Relaxed surfaces of Ba2Sr4Fe4PbO10Br6 (P-4m2)

Miller indices refer to the conventional cell with roughly a = 5.7 Å, c = 16.8 Å. A slab's termination, or an adsorbate's site, needn't be the most stable one. Unless it was free, the lattice is the bulk crystal's, which may come from another functional.

A (001) slab (2 Ba, 6 Br, 4 Fe, 10 O, 1 Pb and 4 Sr atoms), relaxed in r2SCAN+U with the first 13 atoms held:
27
Lattice="5.6736 0 0 0 5.6736 0 0 0 30.1412" pbc="T T F"
Ba 0 2.837 13.042
O 0 0 13.056
Ba 2.837 0 13.069
O 2.837 2.837 13.056
Fe 0 0 14.956
Fe 2.837 2.837 14.975
O 1.415 1.413 15.239
O 4.258 1.413 15.239
O 1.415 4.261 15.239
O 4.258 4.261 15.239
Sr 2.837 0 16.827
Sr 0 2.837 16.775
Br 2.837 2.837 18.118
Br 0 0 7.913
Br 2.837 2.837 7.914
Sr 2.837 0 9.318
Sr 0 2.837 9.311
O 1.417 1.419 10.873
O 4.256 1.419 10.873
O 1.417 4.255 10.873
O 4.256 4.255 10.873
Fe 0 0 11.145
Fe 2.837 2.837 11.147
Br 0 0 18.2
Br 2.837 0 20.706
Br 0 2.837 20.914
Pb 0 0 21.264
